Relaxed structures: P4mm BaTiO3(100) on P4/nmm BaZrN2(001)

1 cell of BaTiO3(100) on 1 of BaZrN2(001), with [001] along [100]; the film is strained by +4.7% and +3.1% in the plane and −2.3% along its normal. The learned potential PET-MAD placed the film on the substrate, for up to three pairs of terminations. DFT then relaxed up to 6 Å on each side of the interface, with the rest of the substrate held and the rest of the film rigid, and the same atoms of each slab alone.

The interface (11 Ba, 12 N, 15 O, 5 Ti and 6 Zr atoms), relaxed in r2SCAN+rVV10:
49
Lattice="4.1627 0 0 0 4.1627 0 0 0 56" pbc="T T F"
Ba 0.007 2.078 7.035
N 2.077 4.157 7.383
Zr 2.082 4.161 9.359
N 2.081 2.079 10.096
N 0.002 4.159 10.093
Zr 0 2.081 10.816
N 0 2.081 12.806
Ba 2.081 0 12.989
Ba 0 2.081 15.534
N 2.081 0 15.716
Zr 2.081 0 17.708
N 0 0 18.442
N 2.081 2.081 18.442
Zr 0 2.081 19.176
N 0 2.081 21.168
Ba 2.081 0 21.35
Ba 0 2.081 23.895
N 2.081 0 24.078
Zr 2.083 0 26.066
N 2.084 2.082 26.791
N 0.001 4.162 26.791
Zr 0.003 2.081 27.535
N 4.143 2.105 29.52
Ba 2.127 4.121 29.774
Ti 0.135 1.951 31.539
O 0.008 0.094 31.569
O 1.991 2.078 31.569
O 4.101 2.148 33.516
Ba 2.149 4.1 33.541
O 0.005 0.11 35.45
Ti 0.141 1.946 35.446
O 1.977 2.083 35.45
O 4.1 2.146 37.387
Ba 2.149 4.105 37.385
O 4.16 0.118 39.33
Ti 0.142 1.942 39.328
O 1.969 2.108 39.33
O 4.1 2.146 41.274
Ba 2.149 4.105 41.272
O 4.16 0.118 43.217
Ti 0.142 1.942 43.215
O 1.969 2.108 43.216
O 4.095 2.152 45.142
Ba 2.151 4.096 45.132
O 0.012 0.089 47.114
Ti 0.131 1.955 47.13
O 1.997 2.074 47.114
Ba 2.181 4.074 48.902
O 4.081 2.164 48.979

The strained slab of P4mm BaTiO3(100) alone (5 Ba, 15 O and 5 Ti atoms), relaxed in r2SCAN+rVV10:
25
Lattice="4.1627 0 0 0 4.1627 0 0 0 30.72" pbc="T T F"
O 4.118 0.179 6.663
O 1.913 2.136 6.663
Ti 0.134 1.958 6.766
Ba 2.136 4.119 8.492
O 4.101 2.153 8.6
O 0.002 0.119 10.54
O 1.973 2.091 10.54
Ti 0.154 1.938 10.558
O 4.105 2.146 12.474
Ba 2.154 4.104 12.472
O 0.003 0.118 14.417
Ti 0.147 1.942 14.415
O 1.974 2.108 14.417
O 4.105 2.146 16.36
Ba 2.154 4.104 16.358
O 0.003 0.118 18.303
Ti 0.147 1.942 18.301
O 1.974 2.108 18.303
O 4.1 2.152 20.229
Ba 2.157 4.096 20.219
O 0.017 0.089 22.201
Ti 0.136 1.955 22.216
O 2.002 2.074 22.201
Ba 2.186 4.074 23.988
O 4.086 2.164 24.066
